Relaxed surfaces of Mo3S7Br4 (R-3m)

Miller indices refer to the conventional cell with roughly a = 12.3 Å, c = 18.8 Å. A slab's termination, or an adsorbate's site, needn't be the most stable one. Unless it was free, the lattice is the bulk crystal's, which may come from another functional.

A (0001) slab (16 Br, 12 Mo and 28 S atoms), relaxed in r2SCAN+D4:
56
Lattice="12.3361 0 0 -6.1681 10.6834 0 0 0 28.9985" pbc="T T F"
Br 0 0 7.385
S 0 1.858 9.543
S -4.559 9.754 9.543
S 4.559 9.754 9.543
Br 3.383 1.953 9.944
Br 8.953 1.953 9.944
Br 6.168 6.777 9.944
S 6.168 3.561 10.228
Mo 1.345 0.777 11.209
Mo 10.991 0.777 11.209
Mo 6.168 9.13 11.209
S 0 2.855 11.365
S -3.696 9.256 11.365
S 3.696 9.256 11.365
S 6.168 0.702 11.857
S 3.692 4.991 11.857
S 8.644 4.991 11.857
Mo 4.824 2.785 11.994
Mo 7.512 2.785 11.994
Mo 6.168 5.113 11.994
S 0 0 12.953
Br 0 7.122 13.111
Br 2.792 1.612 13.273
Br 9.544 1.612 13.273
Br 6.168 7.459 13.273
S 6.168 1.706 13.663
S 4.561 4.489 13.663
S 7.775 4.489 13.663
S -1.607 6.195 15.336
S 1.607 6.195 15.336
S 0 8.978 15.336
Br 0 3.224 15.726
Br -3.376 9.071 15.726
Br 3.376 9.071 15.726
Br 6.168 3.561 15.888
S 0 0 16.045
Mo 0 5.57 17.005
Mo -1.344 7.898 17.005
Mo 1.344 7.898 17.005
S -2.476 5.693 17.141
S 2.476 5.693 17.141
S 0 9.981 17.141
S 2.472 1.427 17.633
S 9.864 1.427 17.633
S 6.168 7.828 17.633
Mo 0 1.554 17.79
Mo -4.823 9.907 17.79
Mo 4.823 9.907 17.79
S 0 7.122 18.77
Br 0 3.907 19.055
Br -2.785 8.73 19.055
Br 2.785 8.73 19.055
S 1.609 0.929 19.455
S 10.727 0.929 19.455
S 6.168 8.826 19.455
Br 0 0 21.614

A (01-12) slab (16 Br, 12 Mo and 28 S atoms), relaxed in r2SCAN+D4:
56
Lattice="9.2962 0 0 0 12.3361 0 0 0 30.4385" pbc="T T F"
Br 7.486 0 8.491
S 2.291 0 9.525
Br 7.144 6.168 9.715
S 0.253 2.468 10.035
S 0.253 9.868 10.035
Mo 0.04 0 10.112
S 4.256 6.168 10.159
Br 3.87 2.801 10.358
Br 3.87 9.535 10.358
S 2.327 6.168 10.897
Mo 1.945 1.345 11.447
Mo 1.945 10.991 11.447
S 8.866 1.607 11.798
S 8.866 10.73 11.798
S 6.39 4.557 11.948
S 6.39 7.779 11.948
Mo 4.011 4.82 12.125
Mo 4.011 7.516 12.125
S 3.725 0 12.536
Br 2.069 3.374 13.189
Br 2.069 8.962 13.189
S 1.858 0 13.426
Mo 5.794 6.168 13.624
S 5.602 3.692 13.66
S 5.602 8.644 13.66
S 3.478 6.168 13.964
Br 8.382 0 14.099
Br 8.411 6.168 14.163
Br 5.765 0 16.34
Br 5.736 6.168 16.276
S 1.374 6.168 16.474
S 8.546 3.692 16.778
Mo 8.353 6.168 16.814
S 8.546 8.644 16.778
S 2.993 0 17.013
Br 2.782 3.374 17.25
Br 2.782 8.962 17.25
S 1.126 0 17.903
Mo 0.84 4.82 18.313
Mo 0.84 7.516 18.313
S 7.757 4.557 18.491
S 7.757 7.779 18.491
S 5.282 1.607 18.64
S 5.282 10.73 18.64
Mo 2.906 1.345 18.991
Mo 2.906 10.991 18.991
S 2.525 6.168 19.541
Br 0.982 2.801 20.081
Br 0.982 9.535 20.081
Mo 4.812 0 20.326
S 0.595 6.168 20.28
S 4.599 2.468 20.404
S 4.599 9.868 20.404
Br 7.003 6.168 20.723
S 2.561 0 20.914
Br 6.661 0 21.948

A (12-32) slab (24 Br, 18 Mo and 42 S atoms), relaxed in r2SCAN+D4 with the first 50 atoms held:
84
Lattice="13.9104 0 0 1.4852 15.3751 0 0 0 30.0977" pbc="T T F"
Mo 9.799 4.565 11.982
Br 12.697 0.454 12.112
Br 7.178 4.794 12.289
S 14.101 9.461 12.377
S 10.86 12.577 12.418
Br 13.89 4.942 12.488
S 14.748 12.67 12.543
S 6.46 12.684 12.562
S 7.146 8.485 13.103
S 11.55 3.464 13.196
S 5.331 7.491 13.22
Mo 12.844 11.453 13.161
S 9.735 2.47 13.314
Mo 5.522 14.876 13.255
Br 2.99 6.013 13.928
S 11.906 13.646 13.854
S 3.619 13.66 13.873
S 2.779 1.494 14.04
S 7.506 13.752 13.998
Br 9.703 6.161 14.127
Br 4.184 10.501 14.304
Mo 7.082 6.389 14.434
Br 11.139 10.032 14.653
Mo 5.522 12.718 14.861
S 4.594 1.095 14.958
S 5.331 4.91 15.14
Mo 5.889 8.663 15.237
Br 14.182 11.349 15.445
Mo 4.329 14.992 15.664
Br 7.227 10.88 15.793
Br 1.708 15.22 15.971
S 7.146 4.512 16.058
S 3.905 7.628 16.1
S 7.792 7.721 16.224
S 13.415 7.735 16.243
Br 8.42 15.368 16.17
S 14.101 3.536 16.784
Mo 5.889 6.504 16.842
S 12.286 2.542 16.902
Mo 12.477 9.928 16.937
S 6.08 13.89 16.877
S 4.265 12.896 16.995
S 4.951 8.697 17.536
Br 9.946 1.064 17.609
S 10.574 8.711 17.555
S 14.461 8.803 17.679
S 11.22 11.92 17.721
Br 2.748 1.212 17.808
Br 11.139 5.552 17.986
Mo 14.037 1.44 18.115
Br 10.975 5.272 7.272
S 11.924 2.265 8.89
S 14.105 13.452 9.443
S 12.304 12.426 9.529
Mo 11.019 4.466 9.592
Br 2.181 10.54 9.685
S 9.106 3.269 10.126
S 12.991 3.342 10.318
Br 9.922 10.936 10.267
S 9.735 6.443 10.374
Br 9.647 0.081 10.626
Mo 14.038 11.351 10.769
Br 3.776 0.2 10.913
Mo 10.993 2.296 11.178
S 11.565 6.055 11.281
S 12.295 9.857 11.436
Mo 12.833 13.619 11.557
Mo 12.488 7.761 18.54
S 13.026 11.523 18.661
S 13.756 15.326 18.816
Mo 12.843 3.709 18.92
Br 6.15 5.806 19.185
Mo 11.283 10.029 19.329
Br 14.189 5.924 19.471
S 1.676 14.938 19.724
S 10.845 2.664 19.78
Br 1.489 10.445 19.83
S 0.819 2.736 19.971
Br 9.23 10.841 20.413
Mo 12.817 1.54 20.506
S 13.018 8.954 20.569
S 11.217 7.929 20.654
S 11.912 3.74 21.207
Br 12.861 0.734 22.826

A (12-32) slab (40 Br, 30 Mo and 70 S atoms), relaxed in r2SCAN+D4 with the first 50 atoms held:
140
Lattice="13.9104 0 0 1.4852 15.3751 0 0 0 37.4606" pbc="T T F"
Mo 4.329 14.992 15.664
Br 7.227 10.88 15.793
Br 1.708 15.22 15.971
S 7.146 4.512 16.058
S 3.905 7.628 16.1
S 7.792 7.721 16.224
S 13.415 7.735 16.243
Br 8.42 15.368 16.17
S 14.101 3.536 16.784
Mo 5.889 6.504 16.842
S 12.286 2.542 16.902
Mo 12.477 9.928 16.937
S 6.08 13.89 16.877
S 4.265 12.896 16.995
S 4.951 8.697 17.536
Br 9.946 1.064 17.609
S 10.574 8.711 17.555
S 14.461 8.803 17.679
S 11.22 11.92 17.721
Br 2.748 1.212 17.808
Br 11.139 5.552 17.986
Mo 14.037 1.44 18.115
Br 4.184 5.083 18.334
Mo 12.477 7.769 18.542
S 13.035 11.522 18.639
S 13.772 15.336 18.822
Mo 12.844 3.714 18.918
Br 7.227 6.4 19.126
Mo 11.285 10.043 19.345
Br 14.182 5.931 19.475
Br 8.663 10.271 19.652
S 1.676 14.938 19.739
S 10.86 2.68 19.781
S 0.837 2.772 19.906
S 6.46 2.786 19.925
Br 1.465 10.419 19.851
Mo 12.844 1.555 20.524
S 8.631 13.962 20.466
Mo 5.522 4.979 20.618
S 13.035 8.941 20.559
S 6.816 12.968 20.583
S 11.22 7.947 20.677
S 11.906 3.748 21.217
S 3.619 3.762 21.236
Br 4.476 11.49 21.291
S 7.506 3.855 21.361
S 4.265 6.971 21.403
Br 11.188 11.638 21.49
Br 4.184 0.603 21.667
Mo 8.567 11.866 21.797
Br 11.052 5.264 7.327
S 11.925 2.215 8.908
S 13.916 13.268 9.335
Br 1.831 10.23 9.438
S 12.094 12.298 9.536
Mo 11.034 4.414 9.632
S 9.09 3.239 10.107
S 12.971 3.248 10.379
S 9.78 6.402 10.426
Br 9.731 10.852 10.423
Br 9.595 0.005 10.587
Mo 13.859 11.186 10.694
Br 4.021 0.332 10.952
Mo 10.941 2.213 11.173
S 11.583 5.956 11.361
S 12.135 9.748 11.494
Mo 12.768 13.509 11.512
Br 12.659 0.334 12.037
Mo 9.772 4.495 11.998
Br 7.159 4.784 12.281
S 13.982 9.352 12.367
S 14.725 12.505 12.384
S 10.806 12.538 12.483
Br 13.827 4.767 12.649
S 6.465 12.698 12.567
S 7.147 8.475 13.104
Mo 12.792 11.375 13.149
S 11.454 3.319 13.236
S 5.331 7.488 13.225
S 9.612 2.366 13.263
Mo 5.553 14.898 13.272
S 11.946 13.599 13.848
S 3.646 13.7 13.807
Br 2.972 6.009 13.973
S 7.526 13.774 13.996
S 2.772 1.497 14.054
Br 9.695 6.094 14.146
Br 4.188 10.51 14.293
Mo 7.078 6.381 14.436
Br 11.099 10.015 14.684
Mo 5.529 12.725 14.856
S 4.602 1.115 14.961
S 5.324 4.908 15.147
Mo 5.889 8.662 15.237
Br 14.188 11.306 15.4
Br 11.133 0.177 22.061
Mo 5.522 2.821 22.224
S 6.087 6.575 22.314
S 6.809 10.368 22.5
Mo 7.367 14.133 22.604
Br 0.312 1.468 22.776
Mo 4.333 5.102 23.024
Br 7.222 0.973 23.167
Br 1.716 5.389 23.314
S 8.639 9.986 23.406
Br 8.439 5.474 23.487
S 5.37 13.084 23.464
S 14.861 13.26 23.613
S 9.25 13.158 23.654
S 6.08 3.995 24.236
S 13.867 8.164 24.225
S 1.799 9.117 24.197
Mo 7.343 11.96 24.188
Mo 12.529 0.108 24.312
S 4.264 3.008 24.356
Br 11.494 6.716 24.812
S 6.431 14.16 24.893
S 2.09 14.32 24.977
S 11.34 2.131 25.094
S 12.081 14.353 25.077
Br 4.252 6.699 25.18
Br 12.662 11.149 25.424
Mo 1.639 6.988 25.462
Mo 14.039 13.349 25.949
S 13.186 1.735 25.967
S 13.738 5.527 26.1
Mo 14.38 9.27 26.287
Br 7.39 11.151 26.509
Mo 11.462 0.297 26.767
Br 1.816 11.478 26.873
Br 1.68 0.631 27.037
S 1.631 5.081 27.035
S 12.35 8.235 27.081
S 2.321 8.244 27.354
Mo 14.287 7.069 27.829
S 14.712 14.561 27.924
Br 9.58 1.253 28.023
S 12.89 13.59 28.126
S 13.397 9.268 28.553
Br 14.27 6.219 30.134

A (21-34) slab (32 Br, 24 Mo and 56 S atoms), relaxed in r2SCAN+D4 with the first 58 atoms held:
112
Lattice="9.2962 0 0 -2.2224 28.2361 0 0 0 30.2316" pbc="T T F"
S 6.704 0.421 11.965
S 0.37 6.257 12.267
Br 2.815 21.401 12.261
Br 3.926 6.773 12.545
Mo 0.853 23.171 12.464
S 5.592 13.477 12.557
S -1.523 23.028 12.75
S 2.544 24.941 12.88
Br 6.853 3.856 13.045
S 6.374 9.076 13.047
Mo 3.998 9.393 13.076
S 2.496 3.942 13.2
Br 5.948 18.11 13.289
Mo 0.18 4.11 13.502
S 0.611 25.304 13.532
Mo 5.783 11.296 13.73
S 3.129 18.339 13.7
Br 7.089 25.533 13.943
S 3.466 11.464 14.032
Mo 1.965 6.013 14.156
S -0.412 6.331 14.185
Br -0.89 11.55 14.187
S 1.196 18.702 14.352
S 5.263 20.614 14.482
S 0.37 1.93 14.675
Br 2.037 8.634 14.687
Mo 2.887 20.472 14.768
S 5.592 9.15 14.965
Br 0.925 22.241 14.971
Br 3.926 1.894 15.26
S -0.741 14.985 15.267
Mo 1.965 3.663 15.464
Br 2.815 15.501 15.544
S 4.481 22.205 15.556
S 8.884 3.521 15.749
S 3.656 5.433 15.879
Br 5.742 12.585 16.045
S 5.263 17.804 16.046
Mo 2.887 18.122 16.076
S 1.385 12.671 16.2
Br 4.836 26.838 16.289
S 1.722 5.796 16.531
Mo -0.931 12.839 16.501
Mo 4.672 20.025 16.73
S 2.018 27.067 16.7
Br 8.2 6.025 16.942
S 2.355 20.193 17.032
Mo 0.853 14.742 17.155
S 7.773 15.059 17.185
Br 7.295 20.279 17.186
S 0.085 27.43 17.352
S 6.374 1.107 17.482
S -0.741 10.658 17.675
Br 0.925 17.362 17.687
Mo 3.998 0.965 17.767
Br 2.037 2.734 17.971
S 4.481 17.879 17.964
S -1.852 23.714 18.267
Br 8.277 0.631 7.334
S 5.404 0.867 7.674
Br 3.645 4.713 7.841
S 3.465 1.219 8.323
S 7.528 3.152 8.468
Mo 5.16 2.992 8.733
Br 6.83 22.696 8.833
S -0.737 25.768 9.276
S 6.73 4.734 9.556
Br 2.829 26.266 9.555
S 7.512 0.337 10.057
Mo 5.135 0.654 10.059
S 1.326 23.427 10.157
Br 7.065 9.337 10.299
Mo -0.955 23.635 10.525
Mo 6.913 2.561 10.723
S 4.211 9.635 10.689
S 4.572 2.765 10.954
Br 2.414 13.481 11.034
Br 0.233 2.815 11.194
Mo 0.853 25.522 11.154
S -1.54 25.845 11.19
S 2.287 9.975 11.389
S 6.351 11.887 11.463
S -0.732 21.443 11.672
Br 0.932 28.148 11.668
Mo 3.986 11.744 11.791
Mo 0.865 12.391 18.44
S 5.583 2.692 18.56
Br 1.697 24.223 18.563
S 7.796 12.248 18.768
S 2.564 14.16 18.843
Br 4.618 21.32 19.037
S 4.169 26.526 19.041
Mo 1.776 26.849 19.077
Br 2.437 10.654 19.198
S 0.28 21.37 19.278
S 0.64 14.5 19.542
Mo 7.235 21.574 19.509
Mo 5.806 0.5 19.706
Br 7.083 14.798 19.932
S 3.526 0.708 20.075
Mo -0.283 23.481 20.172
S 6.636 23.798 20.175
S 7.417 19.401 20.676
Br -0.2 26.105 20.677
S 3.366 26.604 20.956
Br 7.318 1.439 21.399
Mo -0.309 21.143 21.498
S 6.62 20.983 21.764
S 1.386 22.916 21.909
Br 1.206 19.422 22.39
S -0.553 23.268 22.558
Br 5.87 23.504 22.897

A (22-43) slab (32 Br, 24 Mo and 56 S atoms), relaxed in r2SCAN+D4 with the first 58 atoms held:
112
Lattice="13.9104 0 0 -5.47 20.6547 0 0 0 29.296" pbc="T T F"
Mo 9.799 3.398 11.909
Mo 0.126 10.282 11.906
Br 7.178 3.568 12.252
S -1.624 8.701 12.337
Mo -1.433 18.843 12.259
Br -0.02 3.679 12.474
Br -2.771 14.35 12.511
S 4.951 17.525 12.629
S -3.337 17.536 12.65
S 9.735 1.099 12.846
Br 4.184 13.827 12.771
S 0.551 17.605 12.789
S 11.55 2.098 12.907
Mo -1.066 12.376 13.101
S 0.191 8.145 13.17
S 2.779 0.01 13.386
Mo -1.433 16.433 13.454
S 5.331 6.056 13.649
S 7.146 7.055 13.71
S 10.86 11.204 13.766
Br 7.227 14.982 13.785
S 0.837 11.273 13.905
S 6.46 11.284 13.927
Br 0.272 14.459 14.044
Br 2.99 4.476 14.082
S -0.876 20.108 14.218
Br 9.703 4.586 14.304
Mo -1.066 9.966 14.296
Mo 7.082 4.756 14.646
Mo -2.626 18.527 14.65
Mo 5.522 13.317 15
Br 8.663 18.697 14.992
S 5.331 3.175 15.078
Br 1.465 18.807 15.214
Br 4.184 8.825 15.252
S -2.005 11.999 15.37
S 3.619 12.01 15.391
Br 11.139 8.301 15.511
S 7.506 12.079 15.53
S -2.691 16.228 15.586
S -0.876 17.227 15.647
Mo 5.889 6.85 15.842
S 7.146 2.619 15.91
S 4.265 15.138 16.127
Mo 5.522 10.907 16.195
S 12.286 0.53 16.389
S 0.191 1.529 16.45
S 3.905 5.679 16.507
Br 0.272 9.456 16.525
S 7.792 5.748 16.646
S -0.495 5.758 16.667
Br 7.227 8.933 16.785
Br 4.476 19.605 16.822
Mo 5.889 4.44 17.037
S 6.08 14.583 16.959
Br -2.722 19.715 17.044
Mo 4.329 13.001 17.39
Mo 8.567 19.885 17.387
Br 10.976 4.926 7.398
Br 8.964 15.125 7.812
S 5.243 17.07 8.159
S 7.057 18.08 8.198
S 11.918 1.678 8.456
Br 2.887 15.482 8.682
Mo 6.998 15.779 9.134
Mo 11.018 3.721 9.538
S 5.277 14.194 9.599
Br 4.155 19.88 9.787
S 9.104 2.452 9.854
S 12.988 2.481 10.05
Br -1.664 19.96 10.082
Mo 5.848 17.888 10.347
S 7.107 13.663 10.43
Mo 10.988 1.303 10.713
S 9.736 5.53 10.658
Br 2.2 9.692 10.723
S -1.605 11.576 10.892
S 0.199 12.59 10.985
S 3.876 16.722 11.053
S 7.794 16.759 11.07
S -0.51 16.799 11.191
Br 7.217 19.964 11.277
Br 9.9 9.99 11.368
S 11.567 4.986 11.482
Mo 5.866 15.482 11.552
Mo -1.411 7.801 17.744
S 6.799 18.298 17.814
Br 8.466 13.294 17.928
Br 11.149 3.319 18.019
S 4.966 6.484 18.105
S 10.572 6.524 18.227
S 0.58 6.561 18.243
S 4.257 10.693 18.311
S 6.06 11.708 18.404
Mo 12.848 1.325 18.583
Br 2.256 13.592 18.573
S 8.63 17.754 18.638
Mo -1.392 5.396 18.949
S 11.259 9.621 18.866
S 10.849 0.147 19.246
Br 6.119 3.323 19.214
S 0.822 0.177 19.442
Br 0.3 3.404 19.509
S -0.822 9.089 19.697
Mo 7.348 19.562 19.758
Mo 11.368 7.504 20.162
Br 1.569 7.801 20.614
S 11.918 0.951 20.84
S 11.309 5.203 21.098
S -0.787 6.213 21.137
Br 9.402 8.159 21.484
Br 7.39 18.357 21.898

A (01-15) slab (32 Br, 24 Mo and 56 S atoms), relaxed in r2SCAN+D4:
112
Lattice="12.3361 0 0 6.1681 18.7812 0 0 0 31.6479" pbc="T T F"
Br 12.336 0.764 7.357
S 12.336 3.2 8.842
S 6.168 5.173 8.886
Br 3.362 3.445 9.15
Br 8.974 3.445 9.15
Br 6.168 9.432 9.319
S 1.61 0.553 9.695
S 10.727 0.553 9.695
S 3.702 6.937 10.01
S 8.634 6.937 10.01
Mo 6.168 7.118 10.161
S 12.336 4.709 10.265
Br 12.336 9.043 10.662
Mo 1.346 2.687 10.757
Mo 10.991 2.687 10.757
Mo 4.821 4.885 10.814
Mo 7.515 4.885 10.814
Br 6.168 16.598 10.954
S 6.168 2.85 11.287
Mo 12.336 0.461 11.47
S 2.472 0.637 11.582
S 9.864 0.637 11.582
S 4.559 7.024 11.906
S 7.778 7.024 11.906
S 12.336 11.595 12.079
S 6.168 13.553 12.174
Br 2.808 4.139 12.429
Br 9.529 4.139 12.429
Br 8.949 11.866 12.428
Br 15.723 11.866 12.428
S 12.336 2.476 12.665
S 6.168 4.337 12.716
S 10.724 8.976 13.015
S 13.949 8.976 13.015
S 8.643 15.397 13.288
S 16.029 15.397 13.288
S 12.336 13.149 13.441
Mo 6.168 15.569 13.389
Br 6.168 18.21 13.923
Mo 10.988 11.143 14.01
Mo 13.684 11.143 14.01
Mo 4.824 13.34 14.095
Mo 7.512 13.34 14.095
Br 12.336 17.854 14.087
Br 6.168 6.813 14.203
Br 12.336 6.305 14.365
S 6.168 11.317 14.606
Mo 12.336 8.947 14.791
S 9.861 9.118 14.896
S 14.811 9.118 14.896
S 7.78 15.473 15.164
S 16.893 15.473 15.164
S 6.168 1.528 15.632
S 12.336 3.354 15.731
Br 9.547 12.619 15.68
Br 15.125 12.619 15.68
S 12.336 11 15.917
Br 2.789 1.735 15.968
Br 9.547 1.735 15.968
S 6.168 12.827 16.016
S 10.725 17.663 16.484
S 13.948 17.663 16.484
S 2.475 5.236 16.752
S 9.861 5.236 16.752
Mo 12.336 5.407 16.857
S 6.168 3.037 17.042
Br 12.336 8.049 17.283
Br 6.168 7.542 17.445
Mo 4.824 1.014 17.552
Mo 7.512 1.014 17.552
Mo 1.348 3.211 17.638
Mo 10.988 3.211 17.638
Br 6.168 15.281 17.561
Br 12.336 14.925 17.725
S 12.336 1.205 18.207
Mo 12.336 17.566 18.259
S 9.861 17.738 18.36
S 14.811 17.738 18.36
S 10.724 5.378 18.633
S 13.949 5.378 18.633
S 6.168 10.017 18.932
S 12.336 11.878 18.983
Br 3.387 2.488 19.22
Br 8.949 2.488 19.22
Br 9.529 10.216 19.219
Br 15.144 10.216 19.219
S 6.168 0.802 19.474
S 12.336 2.759 19.569
S 4.559 7.33 19.742
S 7.778 7.33 19.742
S 9.864 13.718 20.066
S 14.808 13.718 20.066
Mo 12.336 13.894 20.178
S 6.168 11.504 20.361
Br 12.336 16.538 20.694
Mo 4.821 9.469 20.834
Mo 7.515 9.469 20.834
Mo 10.991 11.667 20.891
Mo 13.682 11.667 20.891
Br 12.336 5.311 20.986
S 12.336 9.645 21.383
Mo 6.168 7.236 21.487
S 3.702 7.417 21.638
S 8.634 7.417 21.638
S 10.727 13.801 21.953
S 13.946 13.801 21.953
Br 6.168 4.923 22.328
Br 8.974 10.909 22.498
Br 15.698 10.909 22.498
S 6.168 9.181 22.762
S 12.336 11.154 22.806
Br 12.336 13.59 24.291

A (11-23) slab (24 Br, 18 Mo and 42 S atoms), relaxed in r2SCAN+D4 with the first 36 atoms held:
84
Lattice="9.2962 0 0 -1.1112 19.7369 0 0 0 29.4481" pbc="T T F"
Br 5.948 16.81 11.691
S 5.592 7.699 11.986
S 3.129 16.973 12.132
S 3.656 3.887 12.325
S 1.196 17.233 12.832
S 1.722 4.146 13.024
S -0.741 13.42 13.171
S 5.263 19.103 13.251
Br 8.2 4.31 13.465
Br 2.815 13.888 13.524
Mo 2.887 18.92 13.512
Br 5.742 10.93 13.575
S 1.385 10.991 13.741
Br 2.037 0.9 13.982
Mo 8.365 11.111 14.065
S 5.263 16.088 14.37
Mo 2.887 16.398 14.447
S 5.592 0.776 14.554
S 8.555 8.778 14.894
Mo 0.853 12.893 15.001
S 7.773 13.202 15.078
Mo 4.672 18.179 15.383
Br 2.815 8.653 15.466
S 2.355 18.299 15.707
Mo 0.853 10.371 15.936
Br 0.925 15.402 15.924
Br 7.295 18.361 15.873
Br 5.948 5.244 15.983
S 7.773 10.187 16.197
S 4.481 15.87 16.277
S 3.129 5.408 16.424
S 2.544 12.058 16.616
S 1.196 5.667 17.123
S 0.611 12.317 17.316
S 8.555 1.855 17.462
Br 7.089 12.481 17.757
Br 7.153 8.61 7.435
S 4.284 8.793 7.814
Br 7.801 2.323 8.089
S 2.346 9.042 8.513
Br 2.523 12.569 8.578
S 0.358 5.253 8.896
S 6.41 10.931 8.944
Br 3.93 5.701 9.238
Mo 4.042 10.732 9.187
S 2.409 2.803 9.4
Mo 0.13 2.961 9.817
S 6.396 7.906 10.085
Mo 4.019 8.217 10.14
S 5.614 12.327 10.263
S 0.351 0.622 10.612
Mo 1.956 4.724 10.709
S 8.86 5.049 10.805
Mo 5.799 10.003 11.083
Br 3.913 0.489 11.174
S 3.459 10.167 11.348
Mo 1.951 2.201 11.644
Br 2.042 7.241 11.62
Br 8.416 10.182 11.586
S 8.855 2.024 11.928
S 5.293 7.53 17.52
Br 2.809 2.313 17.828
Mo 2.9 7.353 17.804
Br 4.62 19.108 17.862
S 0.281 19.123 18.1
Br 0.938 9.064 18.274
Mo 7.237 19.288 18.365
S 5.287 4.504 18.643
Mo 2.896 4.83 18.739
S 4.5 8.931 18.836
S 7.422 16.963 19.185
Mo 0.832 1.336 19.308
S 7.751 1.648 19.363
Mo 4.721 6.592 19.631
S 2.443 6.75 20.048
Br 0.921 3.853 20.21
Mo -0.302 18.559 20.261
S 6.627 18.36 20.505
S 4.493 4.3 20.552
S 2.505 0.512 20.935
Br 1.217 16.722 20.871
Br 6.347 7.23 21.359
S 0.568 0.76 21.634
Br 6.994 0.943 22.013

A (12-35) slab (32 Br, 24 Mo and 56 S atoms), relaxed in r2SCAN+D4 with the first 66 atoms held:
112
Lattice="9.2962 0 0 -1.1112 31.5953 0 0 0 30.0596" pbc="T T F"
S -0.741 23.8 11.984
Mo 5.783 8.66 12.142
S 1.385 21.316 12.219
S 1.196 27.623 12.166
Br 2.037 5.835 12.301
Br 2.815 24.215 12.398
S 3.656 2.428 12.532
S 3.466 8.735 12.479
Mo 8.365 21.391 12.556
S 5.592 6.251 12.714
Br 8.406 8.774 12.651
S 5.263 29.419 12.836
S 8.555 18.966 13.061
Mo 2.887 29.202 13.069
S 1.722 2.59 13.26
S 5.263 26.28 13.535
Br 2.815 18.765 13.611
Br 8.2 2.692 13.719
Br 5.948 15.317 13.66
Mo 0.853 23.029 13.725
Mo 2.887 26.576 13.653
S 7.773 23.325 13.844
Br 0.925 30.84 13.768
S 3.129 15.419 14.119
Mo 0.853 20.403 14.31
S 4.481 30.638 14.318
S 7.773 20.185 14.543
Br 5.742 9.236 14.727
S 8.555 11.758 14.665
S 1.196 15.581 14.847
Mo 4.672 28.214 14.823
S 1.385 9.274 14.9
Br 0.925 25.389 14.981
Br 2.815 12.174 15.078
Mo 8.365 9.349 15.237
S 2.544 21.982 15.213
S 2.355 28.289 15.159
Br 7.295 28.328 15.332
S 4.481 25.805 15.394
S 5.263 17.378 15.517
S 8.555 6.925 15.741
Mo 2.887 17.16 15.75
S 0.611 22.144 15.941
S 5.263 14.239 16.215
Br 5.948 3.276 16.34
Br 2.815 6.724 16.292
Mo 2.887 14.535 16.334
Mo 0.853 10.987 16.406
Br 0.925 18.798 16.449
Br 7.089 22.246 16.4
S 7.773 11.283 16.525
S 3.129 3.378 16.799
Mo 0.853 8.362 16.991
S 4.481 18.597 16.999
S 7.773 8.144 17.224
S 7.444 31.312 17.346
Br 4.63 28.79 17.408
S 1.196 3.54 17.528
Mo 4.672 16.173 17.503
S 0.274 28.828 17.581
Br 0.925 13.348 17.662
Br 2.815 0.133 17.759
S 2.355 16.248 17.84
S 2.544 9.941 17.893
Mo 7.254 28.903 17.918
S 4.481 13.764 18.075
Br 7.82 1.445 8.107
Br 7.091 7.82 8.322
S 4.226 7.932 8.756
S 0.354 4.244 9.321
S 2.408 1.75 9.487
S 2.297 8.049 9.512
Br 3.921 4.65 9.717
Mo 0.13 1.848 9.921
S 6.346 9.897 10.152
Br 2.409 11.514 10.164
Mo 3.984 9.637 10.413
S -0.759 31.018 10.394
Br 7.047 20.941 10.536
S 6.382 6.73 10.851
Br 2.803 30.814 10.931
Mo 1.953 3.475 11.044
Mo 4.004 7.01 10.972
Br 6.01 27.359 11.001
S 8.857 3.781 11.184
S 3.125 27.462 11.439
Mo 1.951 0.849 11.629
S 5.564 11.078 11.675
S 8.855 0.633 11.886
S 5.293 5.335 18.174
Mo 2.9 5.119 18.431
S 7.472 26.486 18.385
S 0.615 10.102 18.62
S 5.291 2.187 18.875
Mo 2.899 2.493 19.015
Br 0.937 6.749 19.129
Br 7.027 10.204 19.058
Mo -0.264 30.553 19.088
S 6.655 30.834 19.208
Br 5.989 16.623 19.524
Mo -0.243 27.927 19.647
S 4.499 6.545 19.666
Br 1.331 26.049 19.896
S 6.69 27.667 19.908
Mo 4.721 4.12 20.139
Br 0.931 1.318 20.342
S 1.443 29.515 20.548
S 2.443 4.218 20.573
S 4.497 1.724 20.739
S -0.485 29.631 21.303
Br 5.946 29.743 21.738
Br 6.328 4.523 21.953
